Relaxed crystal structures

Cu2AgIn3 (R-3m), relaxed in r2SCAN:
{"group": "R-3m", "cell": {"a": 3.178, "c": 38.621}, "sites": [["Cu", "6c", 0, 0, 0.2195], ["Ag", "3a", 0, 0, 0], ["In", "3b", 0, 0, 0.5], ["In", "6c", 0, 0, 0.3943]]}

Cu2AgIn3 (Cmmm), relaxed in r2SCAN:
{"group": "Cmmm", "cell": {"a": 5.542, "b": 9.366, "c": 4.585}, "sites": [["In", "2a", 0, 0, 0], ["Ag", "2b", 0.5, 0, 0], ["Cu", "4e", 0.25, 0.25, 0], ["In", "4j", 0, 0.3195, 0.5]]}

Cu2AgIn3 (Fmm2), relaxed in r2SCAN:
{"group": "Fmm2", "cell": {"a": 5.007, "b": 9.635, "c": 9.2}, "sites": [["Ag", "4a", 0, 0, 0.16], ["In", "4a", 0, 0, 0.8347], ["In", "8c", 0, 0.343, 0.0085], ["Cu", "8b", 0.25, 0.25, 0.2578]]}

Cu2AgIn3 (P6/mmm), relaxed in r2SCAN:
{"group": "P6/mmm", "cell": {"a": 5.488, "c": 13.774}, "sites": [["Ag", "3f", 0.5, 0, 0], ["In", "1a", 0, 0, 0], ["In", "4h", "1/3", "2/3", 0.1804], ["Cu", "6i", 0.5, 0, 0.3402], ["In", "2e", 0, 0, 0.3388], ["In", "2d", "1/3", "2/3", 0.5]]}

Cu2AgIn3 (P-4m2), relaxed in r2SCAN:
{"group": "P-4m2", "cell": {"a": 4.439, "c": 22.825}, "sites": [["In", "1a", 0, 0, 0], ["In", "1b", 0.5, 0.5, 0], ["Cu", "2g", 0, 0.5, 0.0695], ["In", "2e", 0, 0, 0.1384], ["In", "2f", 0.5, 0.5, 0.1376], ["Cu", "2g", 0, 0.5, 0.7927], ["In", "2e", 0, 0, 0.2769], ["In", "2f", 0.5, 0.5, 0.2741], ["Cu", "2g", 0, 0.5, 0.3474], ["Cu", "2g", 0, 0.5, 0.6529], ["Ag", "2e", 0, 0, 0.417], ["In", "2f", 0.5, 0.5, 0.4179], ["Ag", "2g", 0, 0.5, 0.4993]]}

Cu2AgIn3 (Cm), relaxed in r2SCAN:
{"group": "Cm", "cell": {"a": 152.487, "b": 4.403, "c": 4.441, "beta": 90.03}, "sites": [["In", "2a", 0, 0, 0], ["In", "2a", 0.4999, 0, 0.5006], ["In", "2a", 0.0208, 0, -0.0012], ["In", "2a", 0.5209, 0, 0.4991], ["In", "2a", 0.0417, 0, -0.0004], ["In", "2a", 0.5416, 0, 0.4995], ["In", "2a", 0.0624, 0, -0.0001], ["In", "2a", 0.5625, 0, 0.5], ["In", "2a", 0.0833, 0, 0], ["In", "2a", 0.5832, 0, 0.5], ["In", "2a", 0.104, 0, 0.0002], ["In", "2a", 0.6041, 0, 0.5001], ["In", "2a", 0.1248, 0, 0.0001], ["In", "2a", 0.6248, 0, 0.5002], ["In", "2a", 0.1455, 0, 0.0003], ["In", "2a", 0.6456, 0, 0.5002], ["In", "2a", 0.1663, 0, 0.0002], ["In", "2a", 0.6663, 0, 0.5002], ["In", "2a", 0.187, 0, 0.0003], ["In", "2a", 0.6871, 0, 0.5002], ["In", "2a", 0.2079, 0, 0.0004], ["In", "2a", 0.7078, 0, 0.5005], ["In", "2a", 0.2286, 0, 0.0005], ["In", "2a", 0.7286, 0, 0.5003], ["In", "2a", 0.2494, 0, 0], ["In", "2a", 0.7494, 0, 0.5003], ["In", "2a", 0.2701, 0, 0.0001], ["In", "2a", 0.7702, 0, 0.5], ["In", "2a", 0.291, 0, 0.0001], ["In", "2a", 0.7909, 0, 0.5001], ["In", "2a", 0.3116, 0, 0.0012], ["In", "2a", 0.8116, 0, 0.5039], ["In", "2a", 0.3323, 0, 0.0337], ["In", "2a", 0.8322, 0, 0.4943], ["Cu", "2a", 0.0103, 0, 0.4988], ["Cu", "2a", 0.5311, 0, -0.0007], ["Cu", "2a", 0.0521, 0, 0.4998], ["Cu", "2a", 0.5729, 0, 0], ["Cu", "2a", 0.0937, 0, 0.5001], ["Cu", "2a", 0.6144, 0, 0.0001], ["Cu", "2a", 0.1352, 0, 0.5002], ["Cu", "2a", 0.6559, 0, 0.0002], ["Cu", "2a", 0.1767, 0, 0.5002], ["Cu", "2a", 0.6974, 0, 0.0003], ["Cu", "2a", 0.2182, 0, 0.5004], ["Cu", "2a", 0.739, 0, 0.0004], ["Cu", "2a", 0.2598, 0, 0.5001], ["Cu", "2a", 0.7805, 0, -0.0001], ["Cu", "2a", 0.3013, 0, 0.5003], ["Cu", "2a", 0.822, 0, 0.002], ["Cu", "2a", 0.3431, 0, 0.5668], ["Cu", "2a", 0.8432, 0, 0.9437], ["Cu", "2a", 0.3511, 0, 0.0765], ["Cu", "2a", 0.851, 0, 0.4347], ["Cu", "2a", 0.3593, 0, 0.5774], ["Cu", "2a", 0.8592, 0, 0.9341], ["Cu", "2a", 0.3674, 0, 0.0758], ["Cu", "2a", 0.8674, 0, 0.4358], ["Cu", "2a", 0.3754, 0, 0.5671], ["Cu", "2a", 0.8753, 0, 0.9436], ["In", "2a", 0.3858, 0, 0.0348], ["Ag", "2a", 0.8857, 0, 0.4749], ["Ag", "2a", 0.3981, 0, 0.5171], ["Ag", "2a", 0.8981, 0, -0.0081], ["Ag", "2a", 0.4106, 0, 0.0091], ["In", "2a", 0.9106, 0, 0.5025], ["Ag", "2a", 0.423, 0, 0.5065], ["Ag", "2a", 0.923, 0, 0.0063], ["In", "2a", 0.4354, 0, 0.0061], ["Ag", "2a", 0.9354, 0, 0.5072], ["Ag", "2a", 0.4478, 0, 0.5067], ["Ag", "2a", 0.9478, 0, 0.0068], ["Ag", "2a", 0.4602, 0, 0.0073], ["In", "2a", 0.9602, 0, 0.5067], ["Ag", "2a", 0.4727, 0, 0.5069], ["Ag", "2a", 0.9727, 0, 0.0072], ["In", "2a", 0.4851, 0, 0.0059], ["Ag", "2a", 0.9852, 0, 0.5078]]}

Cu2AgIn3 (P31m), relaxed in r2SCAN:
{"group": "P31m", "cell": {"a": 5.326, "c": 56.349}, "sites": [["In", "2b", "1/3", "2/3", 0], ["In", "2b", "1/3", "2/3", 0.0824], ["In", "2b", "1/3", "2/3", 0.1623], ["In", "2b", "1/3", "2/3", 0.242], ["In", "2b", "1/3", "2/3", 0.3217], ["In", "2b", "1/3", "2/3", 0.4013], ["In", "2b", "1/3", "2/3", 0.4811], ["In", "2b", "1/3", "2/3", 0.5608], ["In", "2b", "1/3", "2/3", 0.6407], ["Cu", "3c", 0.4991, 0, 0.0423], ["Cu", "3c", 0.4998, 0, 0.1224], ["Cu", "3c", 0.5, 0, 0.2021], ["Cu", "3c", 0.5, 0, 0.2818], ["Cu", "3c", 0.5, 0, 0.3615], ["Cu", "3c", 0.5, 0, 0.4412], ["Cu", "3c", 0.4998, 0, 0.5209], ["Cu", "3c", 0.4989, 0, 0.6006], ["In", "1a", 0, 0, 0.0407], ["In", "1a", 0, 0, 0.1219], ["In", "1a", 0, 0, 0.202], ["In", "1a", 0, 0, 0.2818], ["In", "1a", 0, 0, 0.3616], ["In", "1a", 0, 0, 0.4412], ["In", "1a", 0, 0, 0.521], ["In", "1a", 0, 0, 0.6022], ["Ag", "3c", 0.3281, 0, 0.6808], ["Ag", "1a", 0, 0, 0.7217], ["In", "2b", "1/3", "2/3", 0.7227], ["Ag", "3c", 0.3262, 0, 0.7639], ["Ag", "1a", 0, 0, 0.8054], ["In", "2b", "1/3", "2/3", 0.8053], ["Ag", "3c", 0.3268, 0, 0.847], ["In", "1a", 0, 0, 0.8927], ["In", "2b", "1/3", "2/3", 0.8896], ["In", "3c", 0.6625, 0, 0.9433], ["Ag", "1a", 0, 0, 0.9856]]}

Cu2AgIn3 (Pmma), relaxed in r2SCAN:
{"group": "Pmma", "cell": {"a": 9.54, "b": 4.579, "c": 5.445}, "sites": [["Ag", "2a", 0, 0, 0], ["Cu", "2c", 0, 0, 0.5], ["In", "2e", 0.25, 0, 0.2638], ["Cu", "2e", 0.25, 0, 0.7505], ["In", "4j", 0.9095, 0.5, 0.2691]]}

Cu2AgIn3 (P21/c), relaxed in r2SCAN:
{"group": "P2_1/c", "cell": {"a": 8.601, "b": 8.602, "c": 12.658, "beta": 105.45}, "sites": [["Cu", "4e", 0.0117, 0.1267, 0.2593], ["Cu", "4e", 0.1523, 0.1288, 0.4724], ["Cu", "4e", 0.1596, 0.6132, 0.1068], ["Cu", "4e", 0.1722, 0.1359, 0.1102], ["Ag", "4e", 0.375, 0.6178, 0.9841], ["Ag", "4e", 0.3905, 0.1311, 0.9911], ["In", "4e", 0.0258, 0.1059, 0.888], ["In", "4e", 0.0338, 0.6388, 0.8789], ["In", "4e", 0.3079, 0.6207, 0.3258], ["In", "4e", 0.3344, 0.131, 0.3213], ["In", "4e", 0.3492, 0.6278, 0.6265], ["In", "4e", 0.3932, 0.1222, 0.6565]]}
